Computed properties of Mn2Pd3AgAu5 (Cm)

This crystal was modelled from Mn2Pd3Au6 (C2/m; itself a constructed crystal) by replacing 16.7% of the Au by Ag in an ordered pattern.

Method
We optimised the atoms and lattice with plane-wave PBEsol, keeping the symmetry. We then ran the hybrid HSE06 on the result. For comparison we relaxed it with the machine-learned potential PET-OMat-S.

Computing times, on virtual CPUs of a shared AMD EPYC server
Method | k-points | One run
PBEsol | 9×9×3 | 3.4 min on 2 CPUs
r2SCAN | 9×9×3 | 4 min on 2 CPUs
HSE06 | 9×9×3 | 4.9 min on 16 CPUs
PET-OMat-S | n/a | 1.2 s on 1 CPU
One run is the wall time to compute the 11-atom cell from scratch, at fixed geometry with those k-points, plus any analysis of its bands, orbitals and charges, which differs between methods.

The formation energy's elemental references include antiferromagnetic fcc Mn. HSE06 tends to make a metal's bands too wide and its moments too large, so a GGA is often nearer to measurement. The density of states is a broadened average over interpolated bands, and can be 20% or more from the value at the Fermi level itself. Bulk Mn2Pd3AgAu5 was computed with parallel spins. At its relaxed geometry under PBEsol, the lower of two antiparallel starts ends within 15 meV per magnetic atom, so the true order is left open.

Properties
Formation energy (eV/atom): PBEsol gives −0.125, PET-OMat-S gives −0.184
Spin moment per atom (μB): PBEsol gives 0.77, HSE06 gives 0.84
Volume per atom (Å³): PBEsol gives 15.69, PET-OMat-S gives 16.56
Bulk modulus (GPa): PET-OMat-S gives 128
Density of states within 0.4 eV of E_F (states/eV per atom): PBEsol gives 0.39, HSE06 gives 0.27

It has no band gap in PBEsol. It has none in HSE06 either.

Stability
At 0 K, PET-OMat-S finds no imaginary vibration in a supercell of 44 atoms. Its PBEsol energy of mixing from Mn2Pd3Au6 and Mn2Pd3Ag6 in the C2/m structure is −13 meV/atom.

Structure
The crystal is monoclinic (Cm). Its primitive cell in extended XYZ format, in Å:
11
Lattice="4.4532 -1.977 -0.0119 4.4532 1.977 -0.0119 -2.716 0 9.8093" pbc="T T T"
Mn 0.876 0 2.698
Mn 5.332 0 7.067
Pd 6.175 0 9.774
Pd -0.892 0 6.27
Pd 7.099 0 3.525
Ag -0.03 0 8.891
Au 6.194 0 0.909
Au 1.764 0 5.34
Au 4.441 0 4.448
Au 3.558 0 1.788
Au 2.625 0 8.004